Relaxed structures: amorphous Zn77Ge13W10 oxide

A learned potential made each cell by melting and quenching, and DFT then relaxed it at 0 K.

A cell of the glass, with its volume free (Ge6O57W4Zn33), relaxed in r2SCAN+rVV10:
100
Lattice="10.7717 0 0 0 10.7717 0 0 0 10.7717" pbc="T T T"
Zn 1.334 3.28 0.017
Zn 7.256 5.929 0.055
O 10.526 2.34 0.216
Zn 6.644 2.92 0.311
Ge 0.618 8.932 0.313
O 10.213 10.261 0.38
Zn 3.837 5.872 0.475
Ge 5.86 10.672 0.506
O 2.176 9.666 0.569
Zn 8.539 9.317 0.87
O 2.457 1.908 1.144
O 5.615 6.128 1.131
O 7.976 7.477 1.093
O 4.874 3.476 1.283
O 7.661 4.263 1.255
O 0.169 7.716 1.448
O 5.175 9.384 1.423
Zn 1.252 6.032 1.503
Zn 0.027 1.052 1.611
O 6.533 1.24 1.558
O 2.938 6.933 1.9
Zn 3.328 8.831 1.917
Zn 6.215 7.794 1.968
Zn 9.393 6.77 2.196
W 3.466 2.886 2.253
Zn 9.175 3.786 2.422
Zn 6.241 4.796 2.504
O 10.507 5.184 2.453
O 9.207 1.854 2.641
O 2.405 4.261 2.655
O 8.133 9.971 2.735
Ge 7.745 0.913 2.876
O 0.783 0.349 3.163
Zn 3.672 6.261 3.543
O 5.145 7.854 3.606
O 3.907 1.997 3.703
O 3.164 9.519 3.76
O 5.037 4.948 3.931
O 8.648 7.302 3.945
O 8.1 4.498 4.114
Zn 0.903 4.689 4.056
Zn 9.395 9.091 4.187
O 0.544 8.576 4.299
Ge 1.564 10.02 4.3
O 7.087 1.484 4.396
Zn 10.49 1.31 4.574
O 0.147 3.093 4.766
O 2.189 5.995 4.79
Ge 8.733 5.915 5.007
W 4.876 9.066 4.986
O 4.945 0.069 5.17
O 9.256 10.688 5.291
Zn 7.654 3.065 5.431
Zn 4.659 2.03 5.526
Zn 5.782 5.181 5.645
O 10.344 5.647 5.655
Zn 0.944 7.23 5.729
O 6.543 8.845 5.656
Zn 7.326 10.715 5.697
O 1.318 0.149 5.798
O 3.772 8.251 6.139
O 2.972 3.371 6.257
Zn 3.123 5.333 6.339
O 5.929 3.286 6.374
O 7.577 5.971 6.354
Zn 10.712 3.757 6.515
Zn 10.551 10.284 6.799
O 10.459 8.312 6.864
O 8.859 3.285 7.032
O 4.8 5.867 7.222
O 3.889 1.294 7.416
O 6.953 0.41 7.505
O 2.174 6.677 7.525
Zn 6.769 7.092 7.81
W 2.752 2.648 7.95
O 1.119 3.702 8.042
Zn 8.564 4.922 8.01
Zn 8.182 1.857 8.122
Zn 5.679 4.185 8.24
W 3.718 7.824 8.169
O 5.452 8.38 8.24
O 9.556 0.358 8.27
Ge 10.013 7.645 8.407
Zn 5.487 1.138 8.485
O 2.92 9.356 8.514
O 10.132 5.904 8.64
Zn 7.878 9.916 8.601
O 8.343 8.086 8.703
Zn 1.323 5.577 8.912
O 3.83 3.605 8.98
O 7.017 5.467 9.008
O 1.807 1.42 9.116
O 6.67 2.6 9.222
O 0.506 8.252 9.477
Zn 10.633 1.051 9.608
O 3.666 6.99 9.727
Zn 2.892 10.748 9.898
O 4.698 0.612 10.201
O 7.317 10.227 10.441
O 1.95 5.047 10.68

A cell of the glass, with its volume free (Ge5O58W5Zn33), relaxed in r2SCAN+rVV10:
101
Lattice="10.7872 0 0 0 10.7872 0 0 0 10.7872" pbc="T T T"
Zn 6.528 6.288 0.032
Zn 3.478 0.583 0.107
O 6.773 2.071 0.067
O 3.672 6.207 0.083
O 3.984 2.502 0.248
O 8.529 6.609 0.161
O 7.288 9.598 0.226
Zn 0.416 1.25 0.289
W 5.562 3.223 0.612
Zn 8.005 0.674 0.705
O 0.827 5.251 0.671
O 2.145 8.611 0.868
Zn 1.893 6.741 1.08
O 4.536 10.23 1.171
O 5.741 7.799 1.399
Zn 0.194 8.943 1.421
O 6.032 5.03 1.5
Zn 9.871 5.957 1.527
O 0.803 2.424 1.866
Zn 3.713 8.574 2.046
O 9.012 9.33 1.967
Zn 1.609 4.138 2.082
W 7.313 8.677 2.106
O 0.373 10.766 2.079
O 9.131 4.455 2.437
O 8.346 1.33 2.493
O 5.779 2.794 2.484
O 0.034 7.338 2.489
Zn 9.768 2.705 2.629
Zn 4.737 5.922 2.642
O 3.016 1.407 2.822
O 3.505 4.097 2.81
O 2.989 6.752 2.802
Zn 7.236 4.401 2.887
Zn 4.513 0.044 3
O 7.758 7.21 3.023
Ge 1.273 1.056 3.189
O 6.683 9.826 3.335
Zn 9.429 10.747 3.363
O 0.889 5.044 3.724
Zn 6.887 1.493 3.77
O 4.147 9.151 3.931
W 3.908 2.792 4.056
O 10.66 1.789 4.18
Ge 1.948 6.349 4.219
Zn 10.311 8.012 4.243
Zn 9.776 5.124 4.334
O 5.022 1.31 4.411
O 5.348 6.371 4.486
O 1.553 10.757 4.6
O 7.698 4.637 4.674
O 2.447 2.743 5.028
Zn 7.387 6.534 4.966
O 1.366 7.815 4.96
O 9.577 9.689 4.99
Zn 2.61 9.275 5.111
Zn 5.621 9.064 5.151
O 4.915 3.799 5.283
O 7.848 1.642 5.415
O 9.352 6.833 5.482
O 2.808 5.63 5.583
Zn 10.771 0.177 5.783
Zn 0.658 2.843 5.794
Ge 4.523 5.485 5.751
Zn 8.32 3.499 6.078
O 10.173 4.175 6.065
O 6.833 7.999 6.141
Zn 8.509 8.913 6.487
O 6.001 10.586 6.469
O 3.547 9.86 6.725
Ge 7.356 1.048 7.013
Zn 9.555 5.715 7.107
O 0.308 1.404 7.15
O 4.858 5.929 7.42
W 4.504 0.345 7.571
O 3.341 1.7 7.574
O 7.648 5.237 7.569
O 8.451 10.574 7.624
O 5.883 1.801 7.786
O 8.231 2.514 7.838
Zn 6.738 6.943 7.824
Zn 6.73 3.71 8.368
Zn 1.707 1.63 8.509
O 8.498 8.02 8.453
Zn 9.809 1.894 8.664
O 2.641 5.013 8.706
O 10.482 5.967 8.797
O 2.738 7.803 8.793
W 3.737 6.369 9.087
O 4.622 10.462 9.243
O 5.572 7.338 9.411
Zn 8.762 9.834 9.457
O 0.539 2.749 9.59
Zn 0.9 4.608 9.611
Ge 9.552 7.196 9.616
Zn 1.704 9.129 9.823
O 5.796 4.407 9.932
O 1.828 0.273 9.979
O 9.484 0.697 10.243
O 10.525 8.594 10.162
Zn 5.461 9.11 10.458

A cell of the glass, with its volume free (Ge6O58W4Zn34), relaxed in r2SCAN+rVV10:
102
Lattice="10.7607 0 0 0 10.7607 0 0 0 10.7607" pbc="T T T"
Zn 6.392 2.928 0.043
Zn 9.313 1.598 0.054
Zn 3.238 8.972 0.216
O 10.448 10.714 0.235
O 10.744 3.05 0.307
O 5.005 8.11 0.371
O 7.506 9.418 0.464
O 3.317 0.151 0.567
W 0.576 6.978 0.566
Zn 6.702 0.446 0.996
Zn 1.286 0.719 0.97
O 8.036 5.507 1.075
O 7.831 1.989 1.162
O 2.138 7.676 1.241
Zn 9.313 9.391 1.163
Ge 6.255 8.667 1.492
Zn 5.459 5.425 1.587
O 10.736 5.63 1.615
Zn 3.205 3.156 1.75
Zn 0.571 3.727 2.09
O 10.458 8.1 2.135
O 5.723 10.15 2.307
Zn 4 0.214 2.432
O 1.702 1.934 2.38
O 4.674 2.031 2.451
Zn 8.303 4.435 2.69
O 2.407 4.628 2.695
O 4.584 6.571 2.707
O 6.392 4.122 2.77
Zn 2.707 6.61 2.833
O 7.078 7.832 2.814
O 9.176 10.502 2.922
Zn 8.785 1.594 3.009
O 2.555 9.845 3.086
O 9.746 3.287 3.268
Ge 5.759 2.74 3.647
Zn 10.005 6.728 3.557
Zn 0.114 9.428 3.565
Zn 8.094 9.166 3.892
O 7.125 1.771 4.147
Zn 5.704 7.095 4.075
Zn 1.833 1.416 4.226
O 8.252 5.682 4.33
O 1.934 7.789 4.355
Zn 3.027 4.103 4.493
O 0.341 5.555 4.712
O 9.71 8.272 4.692
O 4.718 8.812 4.782
W 3.076 9.532 4.883
O 4.754 3.247 4.988
O 0.862 10.577 4.966
O 3.49 0.509 5.116
Zn 10.483 3.614 5.119
O 1.595 3.01 5.29
O 3.129 5.722 5.585
Ge 1.548 6.514 5.552
Zn 7.671 0.783 5.738
O 7.581 9.638 5.735
O 6.192 6.792 5.876
O 9.55 1.511 5.975
W 7.894 5.559 6.111
Zn 6.03 8.714 6.412
Ge 0.068 0.418 6.485
O 9.099 4.178 6.5
Zn 9.221 8.62 6.499
O 2.65 9.017 6.596
Zn 5.454 2.86 6.844
Zn 4.661 5.649 6.826
O 6.549 4.587 6.874
Zn 2.41 2.827 7.096
O 8.646 6.854 7.054
O 1.016 6.853 7.188
O 1.444 1.08 7.309
O 6.851 1.625 7.311
O 10.275 9.847 7.531
O 3.998 3.81 7.648
Zn 8.536 2.66 7.736
Zn 2.669 10.431 7.958
O 5.54 9.303 8.12
O 1.1 3.781 8.288
O 3.967 1.03 8.361
Zn 0.306 5.518 8.358
Zn 2.472 7.469 8.381
Zn 5.887 0.362 8.455
O 4.131 6.49 8.564
O 9.836 1.801 8.9
Zn 5.484 7.774 9.241
O 7.09 6.724 9.308
O 2.135 9.127 9.347
O 7.656 3.622 9.352
Zn 4.166 4.655 9.418
Zn 0.182 9.696 9.374
Ge 0.566 2.611 9.453
O 9.549 5.49 9.476
O 1.795 1.411 9.873
O 1.457 6.18 9.942
Ge 3.698 1.434 10.074
W 7.874 5.325 10.052
O 5.604 1.228 10.29
O 10.264 8.043 10.324
O 3.638 3.132 10.634
O 5.777 4.769 10.63

A cell of the glass, with its volume free (Ge6O57W4Zn33), relaxed in r2SCAN+rVV10:
100
Lattice="10.7458 0 0 0 10.7458 0 0 0 10.7458" pbc="T T T"
Zn 7.041 10.017 0.016
O 5.557 0.518 0.484
O 6.108 3.295 0.488
O 1.141 4.633 0.548
Ge 5.612 4.958 0.626
Zn 0.086 6.335 0.586
O 8.974 6.737 0.638
Zn 4.134 9.929 0.576
O 4.563 8.048 0.685
Zn 1.062 9.313 0.678
O 3.104 2.625 0.867
W 9.154 2.097 1.099
Zn 3.065 6.872 1.11
O 2.39 10.663 1.058
O 3.917 5.068 1.167
O 10.711 1.359 1.395
Zn 5.96 1.877 1.817
O 6.535 5.89 1.803
O 7.21 9.264 1.81
Zn 8.83 8.239 1.878
O 9.376 3.689 1.952
Zn 5.891 7.88 2.084
O 10.517 9.125 2.086
Zn 2.066 1.418 2.192
O 7.876 1.379 2.234
Zn 8.582 5.558 2.322
Zn 0.536 4.316 2.569
O 10.589 6.041 2.638
Zn 3.573 3.973 2.903
O 2.599 7.232 2.933
O 1.807 3.127 3.185
Zn 0.726 7.652 3.154
O 4.892 2.486 3.259
Zn 7.336 10.529 3.315
O 8.142 7.17 3.568
Zn 10.412 10.316 3.691
O 7.414 4.363 3.813
Zn 6.035 5.726 3.79
O 5.244 7.511 3.868
O 2.832 0.761 4.118
O 5.599 10.61 4.194
O 4.228 5.192 4.274
Ge 4.521 1.244 4.442
Ge 3.479 6.841 4.433
O 10.388 1.29 4.458
O 8.645 9.763 4.533
O 0.843 9.004 4.561
Zn 1.244 2.176 4.834
Ge 8.43 8.07 5.046
Zn 2.401 9.909 5.166
Zn 5.426 8.9 5.32
W 7.853 3.729 5.437
O 2.036 6.135 5.402
O 7.623 1.928 5.466
O 3.52 8.322 5.516
O 9.49 4.339 5.759
Zn 0.922 7.588 5.859
O 9.732 7.388 6.018
Zn 9.39 1.077 6.109
O 4.697 1.816 6.091
O 7.07 8.08 6.154
O 1.824 2.861 6.453
O 6.736 4.477 6.58
Zn 1.739 4.688 6.57
Zn 6.226 1.049 6.947
O 10.383 10.345 6.902
O 2.572 10.509 7.046
Zn 9.613 5.904 7.185
O 5.33 9.885 7.16
Zn 3.101 1.758 7.286
O 7.829 0.23 7.747
O 9.401 2.332 7.714
O 1.204 8.11 7.758
Zn 7.165 9.131 7.799
Ge 3.753 9.446 7.876
O 0.594 5.352 8.029
O 3.754 7.714 8.315
W 0.008 9.351 8.285
O 6.664 2.399 8.624
Zn 6.908 4.379 8.588
Zn 10.289 3.792 8.727
O 8.579 5.35 8.666
O 9.331 8.444 8.806
Ge 8.289 1.602 8.892
Zn 2.075 6.656 8.879
O 3.518 2.265 9.117
O 3.071 4.962 9.275
O 3.677 10.233 9.437
O 1.071 2.651 9.522
Zn 5.13 7.468 9.613
O 6.816 8.459 9.576
Zn 8.077 6.916 9.709
O 0.621 10.327 9.682
O 5.953 5.658 9.781
Zn 2.265 0.782 9.899
Zn 5.212 1.93 9.916
O 9.031 2.959 10.176
W 2.359 3.657 10.307
O 8.408 0.664 10.442
O 1.54 7.468 10.72

A cell of the glass, with its volume free (Ge5O59W5Zn34), relaxed in r2SCAN+rVV10:
103
Lattice="10.8289 0 0 0 10.8289 0 0 0 10.8289" pbc="T T T"
W 0.601 3.12 0.027
O 4.222 1.194 0.12
O 7.69 1.29 0.068
O 6.691 4.017 0.484
O 1.918 4.665 0.541
O 3.06 7.248 0.631
Zn 8.949 0.051 1.011
O 1.829 2.096 1.076
O 10.522 6.615 1.134
Zn 8.188 2.897 1.189
O 4.301 5.069 1.274
O 2.823 10.141 1.316
O 10.135 3.078 1.47
W 3.61 1.142 1.861
Ge 5.686 4.018 1.937
Zn 6.146 9.506 1.873
Zn 3.398 8.302 2.205
O 10.437 0.141 2.326
O 4.398 2.751 2.321
Zn 2.525 5.299 2.299
Zn 1.218 9.897 2.629
O 7.7 10.395 2.608
O 4.971 0.212 2.653
Zn 0.435 1.882 2.696
O 7.005 2.84 2.754
O 8.448 7.292 2.784
W 10.228 6.936 2.908
O 5.231 8.182 2.96
O 1.432 6.651 3.125
O 2.33 0.973 3.25
O 5.973 5.103 3.342
Zn 6.644 6.886 3.3
Zn 6.675 1.03 3.371
O 10.613 8.6 3.66
O 2.681 4.137 3.824
Zn 9.195 10.081 3.812
O 2.661 9.018 3.889
O 10.012 5.516 3.956
O 0.454 2.693 4.539
Zn 6.553 3.701 4.593
Zn 2.073 7.349 4.804
Zn 4.685 8.581 4.88
Zn 2.852 10.799 4.892
O 9.241 0.89 4.99
O 6.322 1.743 5.146
Zn 10.115 4.115 5.172
O 6.432 7.454 5.332
W 3.146 3.631 5.448
O 0.963 10.678 5.538
Ge 0.018 1.316 5.561
O 4.828 4.2 5.727
O 3.216 1.875 5.809
O 8.146 3.833 5.774
O 8.816 9.17 5.811
O 3.719 7.088 5.98
O 4.374 10.173 5.964
Zn 8.007 1.855 6.15
Zn 10.799 9.139 6.174
Zn 5.254 6.064 6.417
Ge 7.699 7.927 6.444
Zn 5.302 1.065 6.54
O 1.083 7.615 6.497
O 2.109 4.454 6.636
O 8.748 6.558 6.764
O 10.189 4.686 7.073
O 10.753 1.958 7.178
Ge 8.228 4.836 7.29
Zn 10.668 6.516 7.404
O 6.546 5.429 7.611
Zn 2.717 7.312 7.676
Zn 8.416 10.255 7.676
Zn 3.778 10.178 7.815
O 7.832 1.151 7.882
Zn 0.749 3.668 7.859
O 7.185 8.737 7.926
O 10.355 9.861 8.127
O 4.989 0.881 8.396
Zn 0.505 0.766 8.588
O 2.316 0.324 8.781
O 8.216 4.009 8.856
O 3.352 8.675 8.889
O 2.273 6.013 9.15
Zn 3.455 1.911 9.234
O 10.4 7.204 9.212
Zn 8.576 2.164 9.326
O 1.701 2.923 9.309
O 4.138 3.793 9.521
Ge 10.269 8.913 9.643
Zn 6.629 5.133 9.67
O 4.928 6.311 9.748
Zn 7.276 8.332 9.907
Zn 6.032 0.587 10.065
O 10.403 1.682 10.072
O 10.521 4.488 10.085
W 3.543 5.247 10.314
Zn 4.497 8.144 10.341
Zn 2.408 9.948 10.274
Zn 9.333 5.91 10.444
O 7.64 6.598 10.448
O 8.82 9.493 10.408
Zn 1.241 7.017 10.729
O 0.769 9.031 10.749
O 5.872 9.44 10.765

A cell of the glass, with its volume free (Ge6O57W4Zn33), relaxed in r2SCAN+rVV10:
100
Lattice="10.715 0 0 0 10.715 0 0 0 10.715" pbc="T T T"
Zn 2.856 1.731 0.164
O 4.262 3.369 0.227
O 0.91 4.471 0.245
Ge 0.162 6.065 0.415
O 9.829 1.827 0.945
O 5.026 6.242 1.028
Zn 0.278 0.206 1.061
O 8.189 4.086 1.148
O 7.397 7.363 1.233
O 6.651 2.041 1.401
Zn 4.019 4.697 1.646
W 5.574 7.89 1.659
O 3.954 8.889 1.693
O 10.181 9.405 1.691
O 6.547 9.693 1.688
O 2.387 2.296 1.997
Zn 1.041 3.73 2.081
Zn 8.363 5.863 2.051
O 10.285 6.253 2.055
W 8.534 2.587 2.246
Zn 8.406 9.545 2.297
O 2.354 5.184 2.504
Zn 6.067 0.579 2.729
O 8.41 0.811 2.849
Zn 0.026 8.035 2.88
O 4.14 0.718 3.097
O 10.078 3.323 3.073
O 4.667 3.603 3.383
O 5.543 7.592 3.363
Zn 3.065 9.397 3.378
O 1.827 7.8 3.454
W 3.385 2.31 3.667
O 7.599 2.993 3.809
O 7.674 5.687 3.84
O 8.923 8.273 3.817
O 1.601 0.112 3.892
Ge 2.19 6.161 3.965
O 1.877 3.056 4.334
Zn 6.32 4.355 4.377
O 6.439 0.251 4.671
Zn 0.097 3.723 4.811
Ge 8.199 7.048 4.807
Zn 8.011 1.347 4.937
O 3.688 6.072 4.892
O 0.866 5.592 5.017
O 3.72 9.286 5.171
Zn 4.708 7.696 5.317
O 9.973 0.957 5.375
W 0.719 10.625 5.426
O 3.719 1.853 5.498
Zn 4.605 0.176 5.616
O 6.743 7.696 5.629
O 0.265 8.942 5.586
Zn 6.895 9.55 5.859
O 6.172 4.769 6.269
O 8.957 6.57 6.339
Zn 4.309 5.354 6.619
O 0.419 3.256 6.688
O 7.764 2.111 6.774
Zn 1.454 4.951 6.814
O 1.659 0.406 6.924
Zn 10.532 7.492 6.916
Zn 2.333 2.328 7.03
O 8.283 10.027 7.099
Zn 6.938 6.474 7.218
Zn 9.634 2.26 7.347
O 5.48 10.281 7.288
O 3.147 4.091 7.355
O 4.91 7.066 7.401
Zn 6.697 3.493 7.538
Zn 6.904 0.696 7.798
O 1.237 6.536 7.838
Zn 4.645 8.825 8.147
O 10.693 8.855 8.352
Ge 9.268 9.824 8.507
O 10.04 0.703 8.756
Zn 1.329 10.339 8.802
O 2.805 8.822 8.907
O 9.278 3.324 9.043
O 7.057 6.19 9.109
O 2.048 2.47 9.157
Ge 2.158 7.182 9.183
Zn 3.276 4.05 9.331
O 6.289 3.533 9.381
Zn 0.389 3.301 9.513
O 3.39 5.981 9.552
Zn 5.239 6.518 9.63
O 7.062 1.084 9.692
Zn 8.063 4.626 9.869
O 8.268 9.335 9.853
Zn 8.841 1.68 10.029
O 9.503 6.086 10.061
Zn 8.181 7.472 10.139
O 5.301 8.538 10.161
Zn 6.465 10.097 10.435
O 4.639 0.801 10.473
Ge 5.738 2.254 10.558
O 1.819 0.034 10.655
O 1.262 7.363 10.689
Zn 3.511 9.696 10.711
